Relaxed structures from a DFT study of a free-standing (101) film of 8 cation layers cut from polar orthorhombic (Pca21) HfO2; polar axis c, in-plane lattice relaxed, with areas as cut, with 1 × (OH⁻ added on the positive face and H⁺ added on the negative face) per 36 Å² cell

They can include metastable forms, forms that only their symmetry keeps from distorting, and reference structures, such as a clean host or a free molecule. Many lattices were held, and may come from another functional. Learned potentials proposed many of the starting structures, and made any amorphous part.

A film (2 H, 16 Hf and 33 O atoms), relaxed in r2SCAN+rVV10:
51
Lattice="5.0147 0 0 0 7.2581 0 0 0 28.9" pbc="T T F"
H 4.037 1.488 7.002
O 1.773 5.981 7.299
O 4.363 1.086 7.812
O 2 2.335 8.044
Hf 1.249 0.402 8.343
Hf 1.211 4.332 8.273
O 4.314 3.926 8.45
O 0.503 6.064 9.449
Hf 3.628 2.301 9.639
O 2.732 0.199 9.828
O 2.228 4.026 9.977
O 0.393 1.412 10.094
Hf 3.754 5.57 10.255
O 4.575 3.907 11.046
Hf 1.355 0.335 11.615
O 2.753 2.025 11.632
O 2.297 5.608 11.859
O 4.584 6.622 11.875
Hf 1.351 3.663 11.953
O 0.442 1.957 12.742
O 2.275 0.178 13.537
Hf 3.663 5.692 13.519
O 2.722 3.675 13.648
O 0.394 4.649 13.624
Hf 3.673 1.791 13.68
O 4.597 0.084 14.525
Hf 1.341 3.791 15.309
O 4.63 2.726 15.399
O 2.698 5.546 15.369
O 2.291 1.806 15.457
Hf 1.327 7.191 15.531
O 0.367 5.443 16.291
Hf 3.667 1.935 17.073
O 0.362 0.831 17.232
O 2.321 3.668 17.165
Hf 3.657 5.283 17.328
O 2.718 7.184 17.287
O 4.658 3.551 18.098
Hf 1.352 0.011 18.913
O 2.66 1.804 18.973
O 4.62 6.212 19.044
O 2.289 5.296 19.089
Hf 1.271 3.474 19.312
O 0.33 1.628 19.928
Hf 3.689 5.404 20.683
Hf 3.581 1.561 20.772
O 0.33 4.374 20.818
O 2.327 7.209 20.781
O 2.856 3.419 21.018
O 4.502 7.061 21.84
H 0.455 7.04 21.898

A film (2 H, 16 Hf and 33 O atoms), relaxed in r2SCAN+rVV10:
51
Lattice="5.0147 0 0 0 7.2581 0 0 0 29.8" pbc="T T F"
H 4.68 0.266 6.991
O 0.378 0.363 7.615
O 2.619 5.738 8.939
O 2.285 2.157 9.082
Hf 1.449 0.221 9.235
Hf 1.395 4.077 9.198
O 4.549 3.518 9.347
O 0.414 5.887 10.043
Hf 3.686 2.258 10.733
O 0.396 1.2 10.826
O 2.794 0.219 10.899
O 2.225 3.922 10.949
Hf 3.696 5.559 10.959
O 4.57 3.91 11.919
Hf 1.358 0.321 12.546
O 2.719 2.052 12.64
O 2.286 5.612 12.73
O 4.632 6.55 12.69
Hf 1.32 3.704 12.899
O 0.382 1.951 13.571
Hf 3.67 5.71 14.358
O 2.287 0.18 14.452
Hf 3.664 1.808 14.612
O 2.717 3.704 14.579
O 0.385 4.653 14.553
O 4.631 0.085 15.382
Hf 1.359 3.819 16.237
O 4.655 2.729 16.309
O 2.726 5.571 16.269
O 2.303 1.818 16.374
Hf 1.34 7.197 16.437
O 0.393 5.466 17.215
Hf 3.685 1.954 17.989
O 0.372 0.841 18.138
O 2.342 3.687 18.08
Hf 3.67 5.308 18.232
O 2.731 7.203 18.199
O 4.677 3.57 19.003
Hf 1.364 0.029 19.821
O 2.672 1.824 19.884
O 2.302 5.316 19.997
O 4.633 6.231 19.955
Hf 1.284 3.495 20.225
O 0.34 1.648 20.835
Hf 3.7 5.425 21.591
Hf 3.593 1.581 21.683
O 0.341 4.393 21.729
O 2.339 7.229 21.691
O 2.867 3.439 21.926
H 0.467 7.06 22.809
O 4.514 7.081 22.75

A film (2 H, 16 Hf and 33 O atoms), relaxed in r2SCAN+rVV10:
51
Lattice="5.0147 0 0 0 7.2581 0 0 0 29.6" pbc="T T F"
H 4.567 0.015 6.981
O 0.31 0.352 7.454
O 2.612 5.736 8.739
O 2.272 2.149 8.888
Hf 1.438 0.219 9.046
Hf 1.388 4.074 9.005
O 4.54 3.519 9.162
O 0.413 5.881 9.858
Hf 3.68 2.25 10.542
O 0.392 1.197 10.641
O 2.791 0.209 10.712
O 2.22 3.915 10.756
Hf 3.693 5.55 10.77
O 4.565 3.901 11.732
Hf 1.356 0.313 12.358
O 2.717 2.045 12.449
O 2.285 5.603 12.541
O 4.631 6.54 12.5
Hf 1.317 3.696 12.709
O 0.381 1.943 13.384
Hf 3.669 5.701 14.168
O 2.286 0.172 14.262
Hf 3.663 1.8 14.422
O 2.715 3.695 14.39
O 0.383 4.644 14.364
O 4.63 0.076 15.193
Hf 1.359 3.811 16.048
O 4.654 2.72 16.12
O 2.725 5.562 16.08
O 2.302 1.809 16.186
Hf 1.339 7.188 16.247
O 0.392 5.457 17.026
Hf 3.684 1.945 17.8
O 0.371 0.831 17.949
O 2.342 3.679 17.89
Hf 3.67 5.299 18.043
O 2.731 7.195 18.011
O 4.678 3.561 18.814
Hf 1.364 0.02 19.632
O 2.671 1.815 19.696
O 2.302 5.307 19.809
O 4.633 6.221 19.767
Hf 1.283 3.486 20.037
O 0.34 1.638 20.645
Hf 3.701 5.416 21.403
Hf 3.593 1.572 21.494
O 0.341 4.383 21.542
O 2.339 7.22 21.502
O 2.867 3.43 21.738
H 0.468 7.052 22.619
O 4.514 7.073 22.562

A film (2 H, 16 Hf and 33 O atoms), relaxed in r2SCAN+rVV10 with the lattice free:
51
Lattice="5.0536 0.041 0 0.0593 7.0638 0 0 0 29" pbc="T T F"
H 3.992 1.525 7.004
O 1.756 5.858 7.246
O 4.405 1.167 7.793
O 2.03 2.33 7.959
Hf 1.238 0.452 8.315
Hf 1.217 4.25 8.269
O 4.335 3.968 8.499
O 0.587 5.958 9.5
Hf 3.655 2.278 9.651
O 2.765 0.245 9.762
O 2.256 3.932 9.964
O 0.432 1.461 10.075
Hf 3.83 5.466 10.225
O 4.61 3.843 11.091
Hf 1.341 0.323 11.602
O 2.782 1.971 11.629
O 2.362 5.484 11.828
Hf 1.378 3.579 11.948
O 4.637 6.527 11.882
O 0.46 1.898 12.753
O 2.281 0.178 13.542
Hf 3.722 5.544 13.512
O 2.765 3.593 13.637
O 0.454 4.539 13.636
Hf 3.724 1.744 13.677
O 4.628 0.086 14.553
Hf 1.384 3.679 15.326
O 4.688 2.68 15.42
O 2.778 5.402 15.386
O 2.347 1.762 15.465
Hf 1.389 7.001 15.55
O 0.431 5.282 16.335
Hf 3.71 1.885 17.101
O 2.378 3.577 17.192
O 0.397 0.8 17.275
O 2.802 7.011 17.321
Hf 3.752 5.154 17.36
O 4.734 3.459 18.147
O 2.722 1.771 19.037
Hf 1.437 7.065 18.969
O 2.392 5.148 19.137
O 4.726 6.067 19.096
Hf 1.304 3.381 19.356
O 0.372 1.563 19.995
Hf 3.654 1.527 20.838
Hf 3.774 5.262 20.75
O 0.4 4.229 20.895
O 2.429 7.01 20.859
O 2.929 3.354 21.132
O 4.611 6.887 21.936
H 0.525 6.812 21.996
